Relaxed structures from a DFT study of interstitial H at the coherent twin boundary on (111) in GaSb (F-43m)

They can include metastable forms and reference structures, such as a clean host or a free molecule. Learned potentials proposed many of the starting structures, and made any amorphous part.

A guest at one site (Ga120HSb120, charge +1), relaxed in r2SCAN:
241
Lattice="13.009 -7.5107 0 0 15.0215 0 0 0 35.4334" pbc="T T T"
Sb 10.838 -3.751 2.627
Sb 0.001 0.002 2.627
Sb 4.337 0 2.628
Sb 8.674 0.002 2.627
Sb 13.006 0.004 2.627
Sb 2.167 3.758 2.628
Sb 6.507 3.758 2.628
Sb 10.846 3.76 2.627
Sb 4.338 7.513 2.627
Sb 8.678 7.515 2.627
Sb 2.169 11.263 2.627
Sb 6.506 11.263 2.627
Ga 8.674 -5.005 3.512
Ga 13.006 -5.003 3.499
Ga 6.507 -1.254 3.499
Ga 10.841 -1.249 3.51
Ga 4.338 2.506 3.501
Ga 8.679 2.508 3.499
Ga 2.166 6.265 3.499
Ga 6.51 6.265 3.499
Ga 10.844 6.262 3.51
Ga 0.002 10.017 3.512
Ga 4.338 10.015 3.51
Ga 2.169 13.767 3.499
Sb 8.674 -5.005 6.169
Sb 12.997 -5 6.153
Sb 6.507 -1.263 6.154
Sb 10.839 -1.248 6.167
Sb 4.338 2.506 6.161
Sb 8.686 2.511 6.154
Sb 2.158 6.27 6.153
Sb 6.516 6.27 6.153
Sb 10.845 6.263 6.167
Sb 0.001 10.017 6.169
Sb 4.337 10.013 6.167
Sb 2.167 13.759 6.154
Ga 4.338 -2.503 7.047
Ga 2.153 1.245 7.007
Ga 6.523 1.244 7.007
Ga -0.001 5.011 7.047
Ga 4.338 5.03 7.008
Ga 8.676 5.011 7.046
Ga 10.84 -6.257 7.057
Ga 8.676 -2.503 7.057
Ga 10.845 1.254 7.057
Ga 2.169 8.767 7.057
Ga 6.507 8.767 7.057
Ga 0 12.519 7.057
Sb 10.839 -6.255 9.734
Sb 8.673 -2.504 9.734
Sb 12.996 -2.494 9.723
Sb 2.102 1.215 9.688
Sb 6.571 1.215 9.689
Sb 10.843 1.256 9.734
Sb 8.687 5.017 9.723
Sb 4.337 5.086 9.689
Sb 2.166 8.765 9.734
Sb 6.507 8.765 9.734
Sb 0.001 12.517 9.734
Sb 4.337 12.504 9.723
Ga 4.336 2.505 10.143
Ga 8.673 -5.006 10.631
Ga 12.991 -4.983 10.628
Ga 6.494 -1.277 10.629
Ga 10.831 -1.244 10.631
Ga 8.691 2.528 10.628
Ga 2.139 6.265 10.628
Ga 6.533 6.265 10.629
Ga 10.851 6.266 10.631
Ga 0 10.016 10.631
Ga 4.336 10.005 10.63
Ga 2.179 13.744 10.629
H 4.339 2.506 11.929
Sb 8.674 -5.005 13.283
Sb 12.996 -5.014 13.281
Sb 6.521 -1.257 13.281
Sb 10.843 -1.25 13.281
Sb 8.688 2.496 13.281
Sb 2.171 6.278 13.281
Sb 6.504 6.278 13.281
Sb 10.841 6.261 13.281
Sb 0.001 10.017 13.283
Sb 4.337 10.018 13.281
Sb 2.154 13.765 13.281
Sb 4.337 2.506 13.697
Ga 10.834 -3.75 14.176
Ga 4.337 -0.108 14.235
Ga 8.681 -0.002 14.184
Ga 13.002 0.006 14.176
Ga 2.073 3.812 14.235
Ga 6.6 3.812 14.236
Ga 10.849 3.761 14.176
Ga 4.337 7.521 14.184
Ga 8.68 7.517 14.176
Ga 13.002 7.509 14.184
Ga 2.168 11.26 14.176
Ga 6.505 11.259 14.176
Sb 6.507 -3.755 16.829
Sb 10.84 -3.754 16.829
Sb 8.678 0 16.833
Sb 10.844 3.757 16.829
Sb 0 7.514 16.828
Sb 4.337 7.517 16.833
Sb 8.675 7.514 16.828
Sb 13.006 7.51 16.833
Sb 2.168 11.266 16.829
Sb 4.337 -0.018 16.878
Sb 2.152 3.767 16.878
Sb 6.523 3.767 16.879
Ga 10.839 -6.255 17.718
Ga 8.672 -2.505 17.718
Ga 12.986 -2.488 17.741
Ga 2.158 1.247 17.73
Ga 6.515 1.247 17.73
Ga 10.843 1.256 17.718
Ga 4.337 5.02 17.729
Ga 8.697 5.022 17.741
Ga 2.166 8.765 17.718
Ga 6.508 8.765 17.718
Ga 0.002 12.517 17.718
Ga 4.337 12.493 17.741
Sb 10.841 -6.257 20.369
Sb 8.673 -2.503 20.369
Sb 13.003 -2.498 20.385
Sb 2.167 1.252 20.378
Sb 6.507 1.252 20.378
Sb 10.842 1.254 20.369
Sb 4.337 5.011 20.378
Sb 8.681 5.013 20.386
Sb 2.168 8.764 20.369
Sb 6.506 8.764 20.369
Sb 0.001 12.519 20.369
Sb 4.337 12.512 20.385
Ga 8.673 -5.006 21.254
Ga 13.006 -5.006 21.257
Ga 6.506 -1.254 21.257
Ga 10.834 -1.246 21.261
Ga 4.337 2.505 21.255
Ga 8.677 2.505 21.257
Ga 2.167 6.263 21.257
Ga 6.507 6.263 21.257
Ga 10.848 6.264 21.261
Ga 0.001 10.016 21.254
Ga 4.337 10.008 21.261
Ga 2.167 13.768 21.257
Sb 8.674 -5.006 23.903
Sb 2.169 -1.251 23.906
Sb 6.506 -1.251 23.906
Sb 10.839 -1.249 23.908
Sb 0 2.505 23.905
Sb 4.337 2.505 23.904
Sb 8.675 2.505 23.905
Sb 2.169 6.261 23.905
Sb 6.506 6.261 23.905
Sb 10.845 6.262 23.908
Sb 0.001 10.016 23.903
Sb 4.338 10.013 23.908
Ga 6.505 -3.755 24.791
Ga 10.84 -3.754 24.791
Ga 0.002 0.002 24.794
Ga 4.337 0.001 24.79
Ga 8.672 0.002 24.794
Ga 2.168 3.757 24.79
Ga 6.506 3.757 24.79
Ga 10.842 3.757 24.791
Ga 0 7.512 24.791
Ga 4.337 7.51 24.794
Ga 8.674 7.512 24.791
Ga 2.169 11.266 24.791
Sb 6.506 -3.754 27.459
Sb 10.842 -3.753 27.459
Sb 0.002 0.002 27.462
Sb 4.338 0.002 27.458
Sb 8.674 0.002 27.462
Sb 2.17 3.757 27.459
Sb 6.506 3.757 27.459
Sb 10.843 3.757 27.459
Sb 0.002 7.513 27.459
Sb 4.338 7.512 27.462
Sb 8.675 7.513 27.459
Sb 2.17 11.268 27.459
Ga 8.675 -5.005 28.344
Ga 2.171 -1.25 28.344
Ga 6.506 -1.25 28.344
Ga 10.843 -1.25 28.344
Ga 0.003 2.507 28.344
Ga 4.339 2.506 28.343
Ga 8.675 2.507 28.344
Ga 2.17 6.261 28.344
Ga 6.508 6.261 28.344
Ga 10.843 6.261 28.344
Ga 0.002 10.017 28.344
Ga 4.339 10.016 28.344
Sb 8.674 -5.006 30.993
Sb 2.17 -1.25 30.994
Sb 6.505 -1.25 30.994
Sb 10.842 -1.25 30.994
Sb 0.001 2.506 30.994
Sb 4.337 2.505 30.993
Sb 8.673 2.506 30.994
Sb 2.169 6.26 30.994
Sb 6.506 6.26 30.994
Sb 10.842 6.261 30.994
Sb 0.001 10.016 30.993
Sb 4.337 10.016 30.994
Ga 10.843 -6.257 31.872
Ga 4.338 -2.502 31.874
Ga 8.674 -2.502 31.872
Ga 2.17 1.254 31.872
Ga 6.506 1.254 31.872
Ga 10.842 1.254 31.872
Ga 0.001 5.009 31.874
Ga 4.338 5.009 31.872
Ga 8.675 5.009 31.874
Ga 2.17 8.764 31.872
Ga 6.506 8.764 31.872
Ga 0.002 12.52 31.872
Sb 10.843 -6.256 34.526
Sb 4.337 -2.503 34.528
Sb 8.672 -2.502 34.526
Sb 2.169 1.254 34.527
Sb 6.506 1.254 34.527
Sb 10.841 1.255 34.526
Sb 0 5.009 34.528
Sb 4.337 5.009 34.527
Sb 8.675 5.009 34.528
Sb 2.169 8.763 34.526
Sb 6.506 8.763 34.526
Sb 0.003 12.52 34.526
Ga 6.506 -3.755 35.405
Ga 10.84 -3.752 35.405
Ga 0.001 0.002 35.405
Ga 4.338 0.002 35.405
Ga 8.675 0.002 35.405
Ga 2.17 3.758 35.405
Ga 6.506 3.758 35.405
Ga 10.844 3.759 35.405
Ga 0 7.514 35.405
Ga 4.338 7.513 35.405
Ga 8.676 7.514 35.405
Ga 2.17 11.266 35.405
